Relaxed surfaces of Mg3Ni2 (P21/m)

Miller indices refer to the conventional cell with roughly a = 5.0 Å, b = 8.0 Å, c = 8.0 Å, beta = 97.2°. A slab's termination, or an adsorbate's site, needn't be the most stable one. Unless it was free, the lattice is the bulk crystal's, which may come from another functional.

A (100) slab (36 Mg and 24 Ni atoms), relaxed in r2SCAN:
60
Lattice="8.0543 0 0 0 7.9896 0 0 0 29.2081" pbc="T T F"
Mg 2.014 1.645 7.186
Mg 0.427 5.437 8.062
Mg 3.6 5.437 8.062
Mg 6.041 3.261 8.377
Mg 4.484 0.467 8.61
Mg 7.598 0.467 8.61
Ni 2.014 7.362 8.629
Ni 0.541 2.934 8.836
Ni 3.486 2.934 8.836
Ni 6.041 6.352 9.436
Ni 2.014 1.324 9.723
Ni 4.704 4.51 10.171
Ni 7.378 4.51 10.171
Mg 2.014 4.133 10.539
Mg 0.497 6.836 10.799
Mg 3.53 6.836 10.799
Ni 6.041 0.089 10.979
Mg 4.441 2.149 11.147
Mg 7.641 2.149 11.147
Mg 6.041 5.692 11.975
Mg 2.014 1.023 12.185
Mg 0.413 4.646 13.07
Mg 3.614 4.646 13.07
Ni 2.014 6.665 13.236
Mg 4.541 7.846 13.499
Mg 7.54 7.846 13.499
Mg 6.041 2.628 13.62
Ni 0.596 2.236 13.884
Ni 3.431 2.236 13.884
Ni 6.041 5.593 14.508
Ni 2.014 0.489 14.7
Ni 4.624 3.846 15.324
Ni 7.458 3.846 15.324
Mg 2.014 3.453 15.588
Mg 0.514 6.225 15.709
Mg 3.513 6.225 15.709
Ni 6.041 7.406 15.972
Mg 4.44 1.435 16.138
Mg 7.641 1.435 16.138
Mg 6.041 5.058 17.023
Mg 2.014 0.389 17.233
Mg 0.413 3.933 18.061
Mg 3.614 3.933 18.061
Ni 2.014 5.993 18.229
Mg 4.524 7.235 18.409
Mg 7.557 7.235 18.409
Mg 6.041 1.949 18.669
Ni 0.676 1.572 19.037
Ni 3.351 1.572 19.037
Ni 6.041 4.758 19.486
Ni 2.014 7.719 19.772
Ni 4.568 3.148 20.372
Ni 7.514 3.148 20.372
Mg 0.456 5.615 20.598
Mg 3.571 5.615 20.598
Ni 6.041 6.709 20.579
Mg 2.014 2.82 20.831
Mg 4.454 0.645 21.146
Mg 7.628 0.645 21.146
Mg 6.041 4.436 22.022

A (110) slab (36 Mg and 24 Ni atoms), relaxed in r2SCAN with the first 22 atoms held:
60
Lattice="7.9896 0 0 -0.636 9.4832 0 0 0 26.6615" pbc="T T F"
Mg 3.412 2.786 10.998
Mg 2.033 7.784 11.412
Mg 6.222 1.562 11.879
Ni 3.851 0.427 12.132
Mg 7.213 6.453 12.119
Mg 4.008 5.439 12.241
Ni 4.962 8.283 12.215
Mg 0.388 3.609 12.323
Mg 1.438 1.004 12.734
Ni 1.594 5.723 13.025
Ni 6.031 4.162 13.213
Ni 6.768 9.05 13.449
Ni 3.215 7.489 13.637
Mg 4.008 2.725 13.928
Mg 5.057 0.12 14.339
Ni -0.152 4.929 14.447
Mg 0.802 7.773 14.421
Ni 1.594 3.302 14.53
Mg 5.586 6.759 14.543
Mg 7.213 2.167 14.783
Mg 2.776 5.428 15.25
Mg 2.033 0.943 15.663
Mg 2.619 5.049 7.191
Mg 6.089 8.28 7.737
Mg 0.96 1.131 7.876
Mg 4.713 2.808 8.034
Mg -0.232 3.921 7.994
Ni 5.595 5.55 8.113
Ni 3.741 7.017 8.242
Mg 1.35 7.856 8.455
Ni 2.204 3.124 8.803
Ni 6.671 1.523 9.071
Ni 7.385 6.413 9.274
Ni 3.836 4.835 9.391
Mg 4.552 0.066 9.503
Ni 2.208 0.684 10.193
Ni 0.497 2.308 10.196
Mg 1.457 5.185 10.197
Mg 5.111 6.954 10.193
Mg 6.197 4.114 10.379
Mg 7.228 9.021 10.517
Mg 5.571 4.191 16.144
Mg 6.602 9.099 16.283
Ni 4.948 1.421 16.466
Ni 3.237 3.045 16.468
Mg -0.301 6.258 16.469
Mg 3.353 8.027 16.465
Mg 0.893 3.663 17.158
Ni 0.973 8.377 17.271
Ni 5.414 6.799 17.387
Ni 6.764 2.206 17.59
Ni 3.242 0.605 17.858
Mg 3.46 5.356 18.207
Ni 1.068 6.195 18.419
Ni 7.204 7.662 18.549
Mg 0.733 0.921 18.627
Mg 5.042 9.291 18.668
Mg 4.485 2.598 18.786
Mg 6.71 4.932 18.925
Mg 2.191 8.164 19.47

A (20-1) slab (60 Mg and 40 Ni atoms), relaxed in r2SCAN with the first 46 atoms held:
100
Lattice="8.0543 0 0 0 16.139 0 0 0 28.1587" pbc="T T F"
Mg 4.537 9.447 11.532
Mg 7.545 9.447 11.532
Ni 6.041 1.255 11.57
Ni 2.014 8.236 11.633
Mg 0.51 0.045 11.67
Mg 3.517 0.045 11.67
Ni 4.615 13.811 12.04
Ni 7.466 13.811 12.04
Mg 0.416 6.266 12.116
Mg 3.612 6.266 12.116
Mg 2.014 2.547 12.387
Mg 2.014 13.481 12.444
Ni 2.014 10.404 12.454
Mg 6.041 4.554 13.236
Ni 6.041 7.631 13.227
Mg 6.041 15.489 13.294
Ni 0.588 4.224 13.641
Ni 3.439 4.224 13.641
Mg 4.443 11.77 13.564
Mg 7.639 11.77 13.564
Mg 4.537 1.851 14.011
Mg 7.545 1.851 14.011
Ni 6.041 9.799 14.048
Ni 2.014 0.641 14.111
Mg 0.51 8.588 14.148
Mg 3.517 8.588 14.148
Ni 4.615 6.215 14.518
Ni 7.466 6.215 14.518
Mg 0.416 14.809 14.594
Mg 3.612 14.809 14.594
Ni 2.014 2.808 14.932
Mg 2.014 5.886 14.923
Mg 2.014 11.09 14.865
Ni 6.041 0.036 15.705
Mg 6.041 13.097 15.714
Mg 6.041 7.893 15.772
Mg 4.443 4.174 16.042
Mg 7.639 4.174 16.042
Ni 0.588 12.768 16.119
Ni 3.439 12.768 16.119
Ni 6.041 2.203 16.526
Mg 4.537 10.395 16.489
Mg 7.545 10.395 16.489
Mg 0.51 0.993 16.626
Mg 3.517 0.993 16.626
Ni 2.014 9.184 16.589
Mg 0.363 5.387 7.231
Mg 3.664 5.387 7.231
Mg 2.014 1.593 7.438
Mg 6.041 3.502 8.229
Ni 6.041 6.747 8.365
Ni 0.555 3.286 8.667
Ni 3.472 3.286 8.667
Mg 4.494 0.86 9.141
Mg 7.587 0.86 9.141
Mg 0.399 7.676 9.281
Mg 3.628 7.676 9.281
Ni 6.041 8.927 9.415
Ni 4.639 5.256 9.511
Ni 7.442 5.256 9.511
Ni 2.014 15.956 9.462
Mg 0.426 13.94 9.651
Mg 3.601 13.94 9.651
Mg 2.014 10.285 9.781
Mg 2.014 4.951 9.95
Ni 2.014 1.99 9.982
Mg 6.041 12.019 10.638
Ni 6.041 15.228 10.691
Mg 6.041 6.911 10.85
Mg 4.442 3.245 11.083
Mg 7.64 3.245 11.083
Ni 0.621 11.866 11.204
Ni 3.406 11.866 11.204
Ni 4.648 14.712 16.955
Ni 7.433 14.712 16.955
Mg 0.415 7.195 17.075
Mg 3.612 7.195 17.075
Mg 2.014 3.529 17.309
Ni 2.014 11.35 17.468
Mg 2.014 14.559 17.52
Mg 6.041 5.489 18.209
Ni 6.041 8.449 18.176
Mg 6.041 0.155 18.378
Mg 4.454 12.639 18.508
Mg 7.628 12.639 18.508
Ni 0.612 5.184 18.648
Ni 3.415 5.184 18.648
Ni 2.014 1.513 18.744
Ni 6.041 10.623 18.696
Mg 4.426 2.764 18.878
Mg 7.655 2.764 18.878
Mg 0.467 9.579 19.018
Mg 3.56 9.579 19.018
Ni 4.582 7.154 19.491
Ni 7.5 7.154 19.491
Ni 2.014 3.692 19.794
Mg 2.014 6.937 19.93
Mg 6.041 8.846 20.721
Mg 4.39 5.052 20.928
Mg 7.691 5.052 20.928

A (021) slab (36 Mg and 24 Ni atoms), relaxed in r2SCAN:
60
Lattice="5.0461 0 0 2.0141 17.7806 0 0 0 25.5399" pbc="T T F"
Mg 3.366 16.725 7.147
Mg 1.903 3.367 7.671
Mg 4.04 0.798 7.887
Mg 6.041 14.827 8.077
Mg 2.507 12.257 8.338
Mg 1.183 7.351 8.488
Ni 1.577 1.039 8.704
Ni 2.023 9.748 8.708
Ni 3.55 14.677 8.811
Ni 4.735 16.749 9.138
Mg 4.582 10.2 9.217
Ni 1.18 5.062 9.446
Ni 4.972 12.884 9.475
Mg 4.947 2.799 9.792
Mg 3.679 5.688 9.952
Ni 2.426 3.192 10.088
Mg 2.265 16.796 10.095
Ni 3.03 8.36 10.21
Mg 2.151 13.658 10.92
Mg 2.821 0.658 11.03
Mg 1.926 10.639 10.982
Mg 4.679 15.131 11.144
Mg 5.412 7.756 11.344
Mg 1.469 5.071 11.939
Mg 4.595 12.148 11.933
Ni 1.387 2.539 12.003
Ni 2.812 7.485 12.275
Ni 3.86 9.63 12.341
Mg 3.895 3.342 12.476
Ni 1.92 15.812 12.499
Ni 4.133 5.848 13.041
Mg 0.144 0.537 13.064
Ni 2.193 12.03 13.199
Ni 3.241 14.175 13.265
Ni 2.652 1.34 13.537
Mg 1.458 9.512 13.607
Mg 4.584 16.589 13.601
Mg 5.688 13.904 14.196
Mg 1.374 6.529 14.396
Mg 1.218 3.221 14.51
Mg 3.903 8.002 14.62
Mg 4.127 11.021 14.558
Ni 3.023 13.3 15.33
Mg 3.788 4.864 15.445
Ni 1.613 0.688 15.452
Mg 2.374 15.972 15.588
Mg 4.138 1.08 15.748
Ni 1.082 8.776 16.065
Ni 4.873 16.598 16.094
Mg 1.471 11.46 16.323
Ni 1.318 4.911 16.402
Ni 2.503 6.983 16.729
Ni 2.462 2.841 16.836
Ni 4.03 11.912 16.831
Mg 4.87 14.309 17.051
Mg 3.546 9.403 17.202
Mg 5.058 6.833 17.463
Mg 5.045 3.082 17.653
Mg 2.136 0.512 17.868
Mg 2.687 4.935 18.393
